Relaxed structures from a DFT study of an O vacancy near the interface of amorphous SiO2 on amorphous InGaZnO4

They can include metastable forms and reference structures, such as a clean host or a free molecule. Learned potentials proposed many of the starting structures, and made any amorphous part.

A periodic cell (Ga20In20O149Si35Zn20), relaxed in HSE06:
244
Lattice="11 0 0 0 11 0 0 0 26.3236" pbc="T T T"
O 4.806 10.277 0.004
Si 9.31 10.069 0.085
O 7.632 9.895 0.214
O 6.774 1.846 0.333
O 9.731 0.527 0.467
O 4.699 3.659 0.51
Zn 0.511 5.724 0.53
O 1.592 7.446 0.53
Zn 8.846 2.153 0.644
Ga 6.294 0.135 0.723
O 2.151 2.496 0.733
In 5.406 5.673 0.839
O 2.124 10.417 0.8
O 9.604 5.943 0.888
O 10.053 9.014 1.101
O 6.727 7.29 1.229
In 8.809 7.495 1.855
Ga 0.838 8.712 1.911
Zn 2.896 3.849 2.038
In 1.836 0.97 2.184
O 1.025 4.746 2.238
O 9.012 3.186 2.254
O 6.133 10.897 2.495
O 4.261 5.311 2.594
Ga 10.632 3.664 2.932
O 2.289 8.306 3.037
O 10.705 7.45 3.066
O 0.674 10.32 3.115
O 5.966 2.784 3.233
Zn 4.876 9.391 3.169
O 3.476 10.788 3.244
O 0.418 2.053 3.351
O 3.103 2.438 3.455
Zn 3.666 7.058 3.525
Zn 6.311 7.423 3.478
Zn 7.832 2.513 3.585
O 8.052 8.48 3.565
Ga 5.479 4.453 3.764
In 4.936 1.141 3.945
O 6.921 5.614 3.851
Zn 0.77 6.011 3.935
Zn 7.412 10.276 3.942
Ga 2.178 9.822 4.17
O 8.47 0.819 4.413
O 10.257 4.628 4.518
In 10.628 0.62 4.644
In 9.812 8.171 4.814
O 2.495 6.172 4.857
O 5.704 10.344 4.931
Ga 2.562 2.173 5.22
O 1.758 0.509 5.397
O 4.753 4.515 5.445
In 8.209 5.15 5.504
O 7.341 3.223 5.6
O 2.82 9.008 5.715
O 10.59 9.82 5.688
O 4.289 1.81 5.898
O 0.241 7.044 6.05
O 8.645 7.047 6.075
O 1.882 3.584 6.24
Ga 3.149 5.014 6.209
Zn 4.924 9.163 6.231
O 10.231 1.899 6.329
Zn 10.838 3.76 6.251
In 8.123 1.421 6.502
Ga 1.937 7.553 6.479
Ga 5.654 3.514 6.754
O 6.132 7.959 7.132
O 8.146 10.485 7.247
O 9.465 4.809 7.322
In 2.019 10.506 7.279
O 2.999 6.368 7.427
Ga 10.021 6.711 7.487
O 6.178 1.807 7.597
O 6.646 4.918 7.626
Zn 10.029 9.874 7.564
Ga 4.5 1.01 7.701
O 4.199 10.197 7.715
O 4.057 3.88 7.917
Ga 7.537 8.851 7.87
O 2.72 1.328 8.141
O 1.598 8.636 8.137
Zn 10.484 1.73 8.385
O 9.25 8.22 8.352
O 8.557 2.256 8.48
Ga 2.421 3.086 8.461
Zn 5.702 6.621 8.456
O 0.315 10.993 8.454
Ga 8.014 4.068 8.598
O 0.604 3.323 8.788
O 0.363 6.23 8.773
Ga 6.782 1.517 9.44
In 2.293 7.001 9.383
Ga 10.785 4.755 9.649
O 4.322 7.676 9.555
O 6.866 9.236 9.585
O 5.01 0.787 9.71
In 4.773 9.653 9.784
O 6.644 3.344 9.91
Zn 4.831 4.092 9.854
O 8.955 4.923 9.954
Zn 0.91 9.667 9.994
O 3.122 3.044 10.264
O 6.293 6.17 10.432
O 3.494 5.571 10.56
O 7.678 0.762 10.843
O 2.853 10.162 10.772
In 8.371 9.71 10.894
O 10.318 10.39 10.877
In 3.146 1.157 11.03
O 1.388 8.027 11.086
Ga 7.936 5.878 11.221
O 0.531 5.021 11.324
Ga 4.762 6.764 11.317
O 9.787 2.537 11.457
Zn 2.355 4.314 11.518
O 8.981 7.311 11.678
In 7.763 2.694 11.819
Ga 10.596 0.928 11.881
O 1.29 1.626 12.016
O 4.764 8.527 12.065
O 5.738 2.525 12.342
In 0.135 6.941 12.352
Zn 10.587 3.871 12.626
O 7.598 4.67 12.571
In 2.702 8.948 12.729
O 7.578 9.52 12.805
O 3.625 1.173 13.086
O 4.57 5.744 13.067
O 9.944 0.071 13.443
O 2.2 6.892 13.383
Si 5.14 1.575 13.542
O 2.46 4.203 13.453
Zn 8.517 7.94 13.537
Ga 5.765 9.231 13.535
O 5.941 0.165 13.68
Zn 7.923 0.229 13.743
O 10.248 5.527 13.66
O 10.41 8.412 13.707
O 1.38 10.151 13.767
In 5.971 4.266 13.884
Si 3.123 5.652 13.891
In 1.925 2.1 14.015
O 8.244 2.124 14.003
O 10.874 2.718 14.164
Si 10.851 9.898 14.165
O 6.681 7.807 14.41
O 4.093 9.243 14.516
O 5.147 2.584 14.772
Si 9.478 2.568 14.981
Si 9.765 5.472 15.2
O 8.669 6.666 15.426
O 9.092 4.045 15.538
O 6.362 5.347 15.512
O 3.425 5.656 15.477
Si 7.023 6.766 15.622
O 10.383 10.041 15.726
O 2.121 2.019 15.982
O 0.04 5.692 16.148
Si 4.064 9.697 16.086
O 9.721 1.56 16.216
O 5.398 10.58 16.302
O 2.76 10.527 16.52
O 7.911 10.771 16.494
Si 9.515 0.023 16.666
O 4.401 3.741 17.043
Si 3.601 5.118 16.999
O 6.659 7.426 17.044
O 4.213 8.447 17.081
Si 2.482 1.01 17.15
Si 6.524 0.181 17.265
O 6.321 1.78 17.395
O 2.105 4.949 17.616
Si 0.592 5.512 17.639
Si 4.974 2.534 17.921
O 4.466 6.107 17.95
Si 5.26 7.5 17.86
O 3.8 1.428 18.011
O 1.282 0.943 18.229
O 9.941 10.781 18.194
O 0.589 6.996 18.288
O 10.611 4.55 18.502
O 6.477 10.537 18.748
Si 10.939 0.719 19.063
O 10.094 2.077 19.308
O 5.728 8.071 19.307
O 5.373 3.115 19.383
O 2.625 8.092 19.617
Si 1.177 7.378 19.727
Si 10.358 3.588 19.774
Si 5.876 9.584 19.898
O 4.358 9.952 20.341
O 3.133 4 20.425
O 0.3 0.032 20.47
O 0.189 8.4 20.49
Si 4.715 3.841 20.645
O 1.36 6.027 20.579
O 0.67 3.52 20.699
O 9.136 4.135 20.711
O 5.268 5.348 20.864
Si 3.354 8.812 20.877
Si 1.797 4.573 21.095
O 6.737 9.69 21.248
Si 0.635 9.719 21.329
O 2.202 9.571 21.715
O 4.077 7.649 21.76
O 4.983 2.963 21.971
Si 5.03 6.383 22.079
Si 8.836 3.938 22.288
O 6.502 6.912 22.431
O 7.553 2.998 22.502
O 1.952 4.708 22.688
O 10.854 9.784 22.718
O 6.092 0.771 22.798
Si 6.78 10.308 22.762
Si 6.123 2.366 22.934
O 8.925 7.999 22.856
O 10.16 3.365 23.005
O 8.364 10.581 23.023
O 8.546 5.368 23.08
Si 7.862 6.863 23.248
O 4.395 5.534 23.331
Si 9.448 9.454 23.384
Si 2.945 5.035 23.9
O 6.181 9.323 23.867
O 5.777 2.795 24.452
Si 10.617 3.376 24.565
O 2.41 6.32 24.74
O 0.783 2.287 24.798
O 2.981 3.675 24.791
O 7.59 6.913 24.854
O 9.681 9.443 24.969
O 10.974 4.867 25.118
O 2.879 9.053 25.094
O 3.037 0.905 25.15
O 9.205 3.119 25.349
Si 2.279 2.339 25.438
In 8.738 5.206 25.554
Si 2.789 7.55 25.727
In 6.204 8.417 25.694
Si 3.195 10.449 25.912
Si 5.986 3.138 26.01
O 6.901 4.492 26.19
O 4.357 7.241 26.195

A periodic cell (Ga20In20O149Si35Zn20, charge +1, net moment 1 μB), relaxed in HSE06:
244
Lattice="11 0 0 0 11 0 0 0 26.3236" pbc="T T T"
O 7.525 9.943 0.03
Si 9.201 10.044 0.054
O 4.643 10.336 0.122
O 6.701 1.924 0.345
O 9.631 0.498 0.446
O 4.616 3.745 0.521
Ga 6.287 0.194 0.632
Zn 8.824 2.163 0.616
Zn 0.387 5.743 0.625
O 1.481 7.526 0.567
O 2.167 2.495 0.711
O 2.012 10.47 0.748
In 5.314 5.782 0.878
O 9.47 6.029 0.989
O 6.545 7.459 1.104
O 9.791 8.993 1.187
Ga 0.587 8.688 1.81
Zn 3.003 3.825 1.997
In 8.454 7.46 1.95
Zn 4.533 9.571 2.103
In 1.868 0.992 2.174
O 9.01 3.183 2.242
O 1.023 4.671 2.199
O 6.11 10.762 2.387
O 4.391 5.294 2.683
O 3.276 8.364 2.849
Ga 10.68 3.529 2.886
O 10.95 7.396 3.072
O 0.849 10.016 3.112
O 3.473 10.96 3.147
O 0.311 1.839 3.213
O 6.014 2.717 3.223
Zn 7.877 2.345 3.53
O 3.054 2.524 3.477
O 8.095 8.428 3.736
Ga 5.632 4.408 3.803
Zn 3.878 6.857 3.793
Zn 0.843 5.843 3.929
Zn 7.347 10.2 3.888
In 5.003 1.085 3.992
O 7.061 5.577 3.958
Ga 2.448 9.658 3.988
O 8.523 0.707 4.377
O 10.429 4.432 4.529
In 10.687 0.538 4.705
In 9.976 8.119 4.772
O 2.502 6.101 4.911
Zn 6.867 7.281 5.052
O 5.862 10.505 5.084
Ga 2.612 2.164 5.231
O 1.784 0.52 5.37
In 8.493 4.863 5.378
O 4.818 4.495 5.456
O 7.361 3.111 5.603
O 2.835 8.945 5.625
O 10.644 9.758 5.736
O 4.319 1.803 5.905
O 8.681 6.873 5.871
O 0.264 6.953 6.044
Zn 4.915 9.189 6.115
O 10.224 1.816 6.349
O 1.938 3.542 6.303
Ga 3.226 4.951 6.29
Zn 10.951 3.628 6.413
In 8.106 1.311 6.485
Ga 1.964 7.498 6.471
Ga 5.697 3.469 6.766
O 6.241 7.895 6.949
In 2.013 10.47 7.217
O 9.505 4.737 7.299
O 8.213 10.445 7.343
O 3.078 6.367 7.43
Ga 10.056 6.6 7.465
O 6.185 1.758 7.611
Zn 10.082 9.767 7.61
Ga 4.518 0.942 7.689
O 6.642 4.879 7.665
O 4.216 10.126 7.673
O 4.065 3.857 7.913
Ga 7.548 8.83 7.897
O 2.741 1.266 8.133
O 1.614 8.588 8.061
O 9.236 8.085 8.245
Zn 10.442 1.633 8.441
Zn 5.697 6.572 8.422
O 8.55 2.214 8.477
Ga 2.432 3.022 8.457
O 0.347 10.93 8.472
Ga 8.003 4.019 8.623
O 0.409 6.149 8.742
O 0.592 3.257 8.754
Ga 6.786 1.476 9.444
In 2.308 6.99 9.371
O 4.365 7.647 9.502
O 6.868 9.153 9.585
O 5.01 0.73 9.705
Ga 10.803 4.697 9.653
In 4.763 9.62 9.799
O 6.647 3.3 9.923
Zn 4.844 4.077 9.86
O 8.97 4.915 9.926
Zn 0.928 9.69 10.039
O 3.125 3.022 10.255
O 6.294 6.125 10.426
O 3.499 5.564 10.554
O 2.851 10.141 10.784
O 7.661 0.718 10.852
In 8.354 9.683 10.936
O 10.296 10.386 10.869
In 3.15 1.14 11.044
O 1.381 8.01 11.053
Ga 7.941 5.851 11.214
O 0.537 4.994 11.32
Ga 4.778 6.737 11.319
O 9.772 2.521 11.439
Zn 2.369 4.302 11.519
O 8.967 7.304 11.664
In 7.748 2.652 11.84
Ga 10.584 0.918 11.891
O 1.284 1.607 12.008
O 4.765 8.51 12.044
O 5.719 2.511 12.34
In 0.135 6.93 12.338
Zn 10.564 3.863 12.615
O 7.605 4.644 12.566
In 2.702 8.933 12.748
O 7.576 9.495 12.841
O 3.613 1.162 13.098
O 4.575 5.733 13.066
O 9.927 0.054 13.441
O 2.201 6.882 13.361
Si 5.132 1.563 13.547
O 2.465 4.196 13.451
Ga 5.759 9.212 13.537
O 10.237 5.524 13.642
Zn 8.509 7.9 13.551
O 5.934 0.151 13.665
O 10.403 8.394 13.691
Zn 7.91 0.204 13.805
O 1.364 10.135 13.762
In 5.977 4.254 13.895
Si 3.125 5.647 13.889
In 1.915 2.1 14.015
O 8.235 2.11 14.008
O 10.862 2.706 14.14
Si 10.834 9.879 14.163
O 6.649 7.779 14.413
O 4.086 9.239 14.51
O 5.153 2.571 14.778
Si 9.476 2.562 14.976
Si 9.76 5.471 15.187
O 8.653 6.66 15.406
O 9.097 4.041 15.529
O 6.358 5.328 15.53
O 3.418 5.673 15.475
Si 7.006 6.753 15.632
O 10.348 10.019 15.718
O 2.099 2.029 15.982
O 0.033 5.712 16.128
Si 4.059 9.712 16.08
O 9.732 1.552 16.204
O 5.38 10.615 16.286
O 2.748 10.536 16.502
O 7.887 10.803 16.475
Si 9.498 0.019 16.657
O 4.37 3.759 17.049
Si 3.584 5.146 17.004
Si 2.466 1.014 17.144
O 6.659 7.421 17.055
O 4.225 8.472 17.083
Si 6.501 0.213 17.259
O 6.298 1.809 17.412
O 2.086 4.998 17.621
Si 0.57 5.549 17.628
Si 4.943 2.556 17.932
Si 5.26 7.518 17.869
O 3.779 1.438 18.01
O 4.455 6.13 17.955
O 1.266 0.926 18.22
O 9.914 10.782 18.187
O 0.54 7.036 18.274
O 10.586 4.583 18.484
O 6.452 10.557 18.738
Si 10.913 0.732 19.042
O 10.081 2.101 19.258
O 5.716 8.101 19.319
O 5.319 3.143 19.401
O 2.564 8.149 19.602
Si 10.329 3.607 19.742
Si 1.121 7.423 19.713
Si 5.842 9.622 19.897
O 4.319 9.986 20.331
O 0.25 0.074 20.468
O 3.086 4.049 20.451
O 0.132 8.438 20.49
O 1.31 6.072 20.565
O 0.623 3.558 20.695
Si 4.667 3.88 20.657
O 9.089 4.119 20.675
O 5.227 5.386 20.886
Si 3.296 8.862 20.861
Si 1.738 4.622 21.094
Si 0.576 9.76 21.324
O 6.695 9.772 21.256
O 4.012 7.693 21.743
O 2.145 9.615 21.711
O 4.935 3.017 21.995
Si 4.964 6.437 22.078
Si 8.795 3.954 22.251
O 6.431 6.98 22.448
O 7.519 3.014 22.5
O 1.867 4.776 22.692
O 10.776 9.845 22.706
O 8.883 8.021 22.822
Si 6.687 10.356 22.779
O 6.04 0.834 22.854
Si 6.08 2.43 22.954
O 10.117 3.421 23.011
O 8.494 5.393 22.997
Si 7.832 6.868 23.189
O 8.259 10.556 23.158
O 4.307 5.62 23.349
Si 9.402 9.455 23.403
O 5.95 9.397 23.834
Si 2.861 5.097 23.901
O 5.745 2.904 24.47
Si 10.528 3.443 24.577
O 0.697 2.366 24.841
O 2.918 3.721 24.772
O 2.286 6.35 24.779
O 7.572 6.924 24.803
O 9.695 9.38 24.99
O 2.949 0.942 25.066
O 2.766 9.094 25.064
O 10.847 4.936 25.179
O 9.107 3.171 25.344
Si 2.217 2.388 25.413
In 8.67 5.266 25.61
In 6.153 8.389 25.554
Si 2.676 7.6 25.729
Si 3.056 10.507 25.848
Si 5.92 3.232 26.034
O 4.234 7.303 26.189
O 6.828 4.581 26.268

A periodic cell (Ga40In40O299Si70Zn40, charge +2), relaxed in HSE06:
489
Lattice="11 11 0 -11 11 0 0 0 26.3236" pbc="T T T"
O -6.283 10.292 0.017
O -3.445 9.948 0.118
O 7.612 9.941 0.081
Si 9.311 10.04 0.08
Si -1.775 10.073 0.063
O 4.683 10.357 0.126
O 6.747 12.933 0.336
O 9.715 11.517 0.419
O -4.307 12.874 0.394
O -1.311 11.518 0.452
O -6.358 14.741 0.515
O 4.649 14.744 0.543
O 1.532 18.458 0.512
Zn -2.136 2.156 0.586
Zn 0.411 5.765 0.633
O 1.563 7.527 0.607
Ga 6.351 11.2 0.61
Zn -2.181 13.151 0.594
Zn 0.424 16.76 0.598
O 2.168 2.455 0.715
O 2.045 10.453 0.746
Ga -4.767 11.141 0.705
O 2.185 13.501 0.699
O -8.908 10.409 0.803
In -5.666 5.787 0.881
In 5.416 5.768 0.859
O -1.51 6.068 0.982
O -1.483 16.997 1.011
O 6.674 7.421 1.11
O -4.471 7.485 1.125
O -1.138 9.015 1.165
O -1.059 20.017 1.196
Ga 0.642 8.731 1.803
Zn 3.043 3.776 1.938
In -2.537 7.534 1.881
In -2.371 18.542 1.929
Ga 0.954 19.679 1.918
Zn 2.999 14.854 1.997
Zn 4.544 9.654 2.085
In 1.864 12.009 2.146
O -1.954 3.165 2.219
O 1.052 4.696 2.205
In -9.098 11.956 2.195
O -1.968 14.213 2.198
O 1.039 15.683 2.199
O 6.141 10.816 2.373
O -4.93 10.764 2.474
O 4.407 5.297 2.64
Zn -6.348 9.343 2.731
O 4.332 16.372 2.674
O -8.27 8.422 2.842
Ga -0.303 3.556 2.87
O 3.345 8.447 2.9
Ga -0.311 14.551 2.87
O 0.018 7.445 3.079
O 0.885 10.06 3.112
O 3.484 11.016 3.125
O -0.029 18.428 3.08
O 0.75 21.191 3.138
O 0.356 12.88 3.231
O -4.964 13.802 3.205
O 5.998 13.778 3.221
O 0.42 1.936 3.294
O -7.476 10.896 3.32
O -7.874 13.483 3.435
Zn 3.462 6.725 3.468
Zn -3.108 13.39 3.479
Zn 7.861 13.419 3.509
O 3.083 13.562 3.484
O -2.822 8.529 3.661
O 8.115 8.441 3.753
Ga -5.376 15.462 3.837
Ga 5.567 15.47 3.79
Zn 3.693 17.963 3.757
O -3.974 5.591 3.934
Zn 7.368 10.224 3.857
Zn -3.584 10.279 3.874
Zn 0.834 16.849 3.917
Zn 0.729 5.845 3.981
Ga 2.468 9.754 4.036
In 5.021 12.122 3.971
In -5.964 12.167 4.015
O -3.997 16.664 4.059
Ga -8.734 9.815 4.16
O -5.835 8.184 4.276
O -2.394 11.779 4.292
O 8.484 11.758 4.359
O -0.645 4.461 4.508
O -0.588 15.441 4.525
In -0.36 0.57 4.656
In -1.014 8.171 4.746
In -0.294 11.582 4.715
In -0.97 19.137 4.783
O 2.441 6.077 4.891
Zn -4.145 7.374 4.907
O 2.457 17.093 4.939
O 5.805 10.43 4.987
Zn 7.03 7.332 5.117
Ga -8.429 13.168 5.18
Ga 2.634 13.177 5.224
O -4.837 10.863 5.267
In -2.581 4.926 5.388
O -9.243 11.52 5.383
O 1.829 11.506 5.359
In -2.507 15.85 5.397
O -6.216 15.539 5.465
O 4.796 15.527 5.462
O 2.868 8.945 5.631
O -3.677 14.134 5.599
O 7.339 14.135 5.605
O -8.316 8.989 5.712
O -0.329 9.789 5.74
O -0.404 20.806 5.734
O -2.345 6.939 5.81
O 4.343 12.806 5.903
O -6.733 12.852 5.903
O -2.245 17.859 5.889
O 0.254 6.975 6.026
Zn -5.935 9.294 5.992
O 0.261 17.991 6.109
O 1.892 3.548 6.239
Zn 4.88 9.273 6.162
O -0.791 1.835 6.328
Ga 3.178 4.945 6.29
O 1.926 14.529 6.307
Ga 3.198 15.96 6.291
Zn -0.088 3.649 6.367
In -3.035 12.234 6.394
O -0.831 12.817 6.35
Zn -0.068 14.611 6.426
Ga 1.95 7.527 6.465
In 8.107 12.353 6.481
Ga 1.951 18.51 6.54
O 6.228 7.931 6.846
Ga -5.332 14.508 6.769
Ga 5.68 14.479 6.753
O -4.729 7.928 6.965
In 1.998 10.491 7.24
O -1.51 4.774 7.273
In -8.984 10.465 7.254
O 8.166 10.466 7.306
O -1.511 15.738 7.318
O 3.066 6.387 7.399
O -2.761 10.464 7.406
Ga -0.941 6.614 7.452
O 3.049 17.35 7.464
Ga -0.953 17.61 7.5
Zn -0.906 9.776 7.613
O -6.736 10.137 7.581
O -4.858 12.823 7.612
O 6.184 12.765 7.619
Zn -0.957 20.807 7.603
O -4.366 4.888 7.658
O 4.199 10.157 7.714
Ga -6.489 11.956 7.653
Ga 4.508 11.977 7.727
O -4.38 15.917 7.672
Ga -3.434 8.83 7.907
Ga 7.519 8.856 7.873
O 4.056 14.845 7.914
O -6.985 14.885 7.91
O 1.603 8.6 8.053
O 2.727 12.283 8.127
O -1.743 8.086 8.241
O -8.257 12.258 8.157
O -1.801 19.113 8.241
O 1.62 19.603 8.177
Zn -0.555 1.656 8.421
Zn -5.287 6.61 8.397
Zn 5.678 6.565 8.426
Zn -0.629 12.623 8.407
Ga 2.426 3.012 8.482
O -10.676 10.949 8.453
O 0.342 10.947 8.491
O -2.506 13.209 8.453
O 8.554 13.235 8.468
Ga 2.406 14.034 8.459
Ga -3.014 4.031 8.626
Ga -3.012 15.02 8.619
O 0.595 3.267 8.746
O 0.42 6.148 8.722
O 0.563 14.255 8.743
O 0.385 17.159 8.784
In 2.309 6.995 9.36
Ga -4.209 12.494 9.426
Ga 6.786 12.479 9.445
In 2.313 17.968 9.416
O -6.624 7.639 9.505
O 4.369 7.651 9.469
Ga -0.193 4.707 9.644
O -4.122 9.143 9.6
O 6.846 9.146 9.561
In -6.231 9.618 9.737
O -5.979 11.718 9.68
O 5.003 11.742 9.721
Ga -0.21 15.685 9.669
In 4.754 9.625 9.832
Zn 4.841 15.085 9.849
O -2.024 4.914 9.917
O -4.369 14.316 9.926
O 6.646 14.3 9.925
Zn -6.166 15.07 9.874
O -2.043 15.905 9.934
Zn 0.936 20.646 10.014
Zn 0.916 9.698 10.061
O -7.868 14.014 10.27
O 3.112 14.024 10.252
O -4.692 6.119 10.423
O -4.704 17.144 10.434
O 3.497 5.57 10.549
O 3.511 16.557 10.572
O -8.133 10.123 10.756
O 2.845 10.146 10.792
O -3.349 11.738 10.85
O 7.674 11.694 10.828
In 8.363 9.646 10.916
In -2.662 9.721 10.947
O 10.307 10.349 10.854
O -0.71 10.392 10.885
O 1.384 8.006 11.047
In -7.84 12.117 11.034
In 3.145 12.148 11.057
O 1.398 18.994 11.094
Ga -3.051 5.838 11.219
Ga -3.06 16.848 11.222
O 0.539 4.987 11.312
Ga -6.199 6.735 11.322
Ga 4.779 6.727 11.33
O 0.54 15.982 11.331
O -1.22 2.496 11.433
O -1.23 13.522 11.448
Zn 2.371 4.301 11.523
Zn 2.373 15.295 11.532
O -2.017 7.277 11.68
O -2.031 18.304 11.659
In 7.759 13.63 11.838
In -3.255 13.651 11.848
Ga -0.407 0.887 11.873
Ga -0.417 11.923 11.907
O 1.291 1.582 11.995
O 4.762 8.509 12.032
O 1.285 12.611 12.023
O -6.228 8.493 12.058
In 0.134 6.921 12.336
O -5.284 13.513 12.344
O 5.732 13.486 12.338
In 0.149 17.916 12.364
Zn -0.431 3.845 12.608
O -3.38 4.62 12.563
Zn -0.433 14.856 12.628
O -3.401 15.643 12.573
In -8.284 8.916 12.747
In 2.7 8.926 12.758
O 7.572 9.482 12.818
O -3.412 9.495 12.856
O 4.575 5.728 13.067
O -7.382 12.149 13.09
O 3.619 12.149 13.105
O 4.59 16.714 13.069
O 2.205 6.875 13.362
O 9.934 11.032 13.429
O 2.214 17.863 13.382
O 2.468 4.188 13.452
Zn -2.48 7.894 13.55
Ga -5.235 9.202 13.54
Ga 5.764 9.202 13.536
O -1.07 11.054 13.455
Si -5.867 12.555 13.546
O 2.478 15.181 13.46
Zn -2.486 18.898 13.549
O -0.733 5.503 13.648
Si 5.14 12.548 13.55
O -0.774 16.516 13.648
O -0.584 8.391 13.69
O -5.061 11.146 13.663
O 5.941 11.135 13.673
O -0.594 19.38 13.706
O -9.626 10.12 13.757
O 1.37 10.137 13.763
Zn 7.921 11.185 13.793
Si 3.126 5.638 13.893
Zn -3.089 11.198 13.853
In -5.024 15.245 13.906
In 5.992 15.239 13.894
Si 3.144 16.63 13.897
In 1.917 2.078 14.007
O -2.759 13.109 14.021
In 1.923 13.094 14.029
O 8.242 13.09 14.005
O -0.132 2.686 14.134
Si -0.159 9.875 14.165
O -0.13 13.703 14.152
Si -0.154 20.868 14.164
O -4.341 7.765 14.41
O 6.663 7.775 14.412
O -6.907 9.232 14.515
O 4.095 9.215 14.511
O -5.846 13.559 14.78
O 5.162 13.56 14.777
Si -1.517 2.548 14.973
Si -1.517 13.558 14.989
Si -1.224 5.456 15.188
Si -1.236 16.466 15.198
O -2.331 6.647 15.396
O -2.34 17.655 15.423
O -1.894 4.028 15.522
O -4.622 5.31 15.528
O 3.425 5.662 15.478
O -1.895 15.036 15.546
O -4.64 16.327 15.533
O 3.443 16.651 15.48
Si -3.978 6.738 15.626
Si -3.986 17.75 15.637
O -0.639 10.008 15.723
O -0.628 21.02 15.721
O -8.883 13.012 15.972
O 2.107 13.02 15.995
O 0.04 5.694 16.142
Si -6.932 9.704 16.084
Si 4.07 9.69 16.082
O 0.05 16.708 16.123
O -1.264 1.545 16.206
O -1.252 12.544 16.212
O -5.615 10.617 16.278
O 5.402 10.578 16.289
O -3.104 10.806 16.447
O -8.244 10.521 16.518
O 2.764 10.524 16.49
O 7.906 10.776 16.479
Si -1.491 11.01 16.657
Si 9.514 11.011 16.662
Si 3.597 5.134 17.009
O -4.322 7.404 17.05
Si 3.603 16.125 17.009
O 6.661 7.421 17.057
O -6.751 8.464 17.084
O 4.222 8.455 17.094
Si -8.524 12.006 17.145
Si 2.479 11.995 17.148
O 4.389 14.739 17.06
O -6.613 14.75 17.052
Si -4.488 11.208 17.247
Si 6.519 11.185 17.261
O -4.691 12.802 17.419
O 6.312 12.781 17.398
O 2.101 4.98 17.626
Si 0.584 5.531 17.64
O 2.102 15.978 17.618
Si 0.587 16.535 17.623
Si -5.719 7.502 17.866
Si 5.266 7.509 17.879
Si -6.047 13.547 17.941
Si 4.964 13.529 17.931
O 4.468 6.117 17.962
O -7.213 12.432 18.013
O 3.794 12.416 18.012
O 4.473 17.117 17.954
O -1.085 10.76 18.187
O 9.928 10.781 18.192
O -9.729 11.939 18.219
O 1.28 11.886 18.221
O 0.56 7.017 18.286
O 0.563 18.018 18.277
O -0.392 4.562 18.5
O -0.404 15.567 18.467
O -4.52 10.533 18.716
O 6.47 10.541 18.746
Si -0.078 11.707 19.041
Si -0.072 0.727 19.053
O -0.906 13.079 19.237
O -0.908 2.09 19.298
O -5.257 8.08 19.314
O 5.729 8.09 19.328
O -5.675 14.134 19.411
O 5.359 14.102 19.399
O 2.588 8.121 19.617
O 2.595 19.132 19.593
Si 1.138 7.407 19.727
Si -0.656 14.584 19.721
Si 1.157 18.399 19.713
Si -0.65 3.599 19.769
Si -5.125 9.604 19.882
Si 5.86 9.611 19.91
O -6.646 9.97 20.32
O 4.336 9.972 20.34
O 3.117 14.999 20.421
O 3.106 4.055 20.477
O 0.151 8.43 20.493
O -10.72 11.047 20.465
O 0.256 11.06 20.473
O 0.17 19.407 20.5
O 1.313 6.061 20.589
Si 4.699 14.85 20.646
O 1.361 17.041 20.553
O 0.648 3.546 20.717
O -1.884 4.14 20.697
O 0.645 14.532 20.662
Si -6.313 14.876 20.673
O -1.896 15.087 20.656
O 5.257 5.379 20.899
Si -7.669 8.844 20.851
Si 3.317 8.844 20.873
O 5.247 16.363 20.854
Si 1.755 4.616 21.122
Si 1.772 15.58 21.065
O -4.259 9.762 21.228
Si 0.596 9.749 21.33
O 6.707 9.766 21.273
Si 0.613 20.736 21.324
O -6.955 7.672 21.73
O -8.816 9.6 21.703
O 2.165 9.605 21.714
O 4.034 7.68 21.764
O -6.045 14.015 22.012
O 4.97 14.001 21.992
Si -6.004 6.411 22.052
Si 4.991 6.425 22.096
Si -2.184 14.935 22.235
Si -2.18 3.98 22.275
O -4.537 6.948 22.418
O 6.453 6.978 22.471
O -3.461 14.002 22.505
O 7.548 14.033 22.518
O 1.89 4.78 22.721
O -0.19 9.827 22.72
Si -4.268 10.351 22.749
O 1.905 15.704 22.664
O -0.179 20.822 22.71
O -2.111 8.034 22.838
Si 6.736 10.357 22.794
O -4.946 11.815 22.821
O -2.092 19.016 22.829
O 6.088 11.836 22.881
O -0.849 3.448 23.018
O -2.479 5.411 23.042
Si -4.897 13.408 22.955
Si 6.113 13.435 22.966
O -0.86 14.402 22.991
O -2.472 16.385 22.953
O -2.696 10.591 23.109
O 8.313 10.558 23.141
Si -3.166 6.888 23.215
Si -3.131 17.848 23.184
O 4.344 16.579 23.312
O 4.341 5.596 23.364
Si 9.443 9.446 23.406
Si -1.583 9.471 23.397
O -4.956 9.361 23.799
Si 2.9 5.068 23.926
O 6.026 9.404 23.877
Si 2.897 16.066 23.862
O -5.223 13.847 24.486
O 5.768 13.917 24.478
Si -0.443 3.462 24.584
Si -0.449 14.426 24.557
O 2.309 17.34 24.689
O 0.707 2.363 24.843
O 2.946 3.677 24.776
O 2.359 6.315 24.837
O -3.443 6.948 24.824
O 0.727 13.355 24.82
O 2.955 14.711 24.769
O -3.379 17.879 24.803
O -1.318 9.415 24.987
O -1.271 20.37 24.991
O -8.215 9.071 25.057
O 2.828 9.072 25.076
O -8.059 11.896 25.095
O 2.972 11.93 25.065
O -0.116 4.948 25.196
O -0.131 15.917 25.165
O -1.873 3.199 25.338
O -1.872 14.151 25.322
Si 2.226 2.348 25.415
Si 2.243 13.382 25.401
In -2.312 5.291 25.602
In -4.892 8.443 25.581
In 6.269 8.38 25.582
In -2.287 16.242 25.636
Si 2.705 18.559 25.674
Si 2.752 7.586 25.759
Si 3.096 10.498 25.844
Si -7.884 10.457 25.87
Si -5.056 14.182 26.048
Si 5.951 14.242 26.043
O -6.739 7.256 26.134
O 4.311 7.308 26.234
O -4.144 4.592 26.282
O -4.126 15.521 26.274
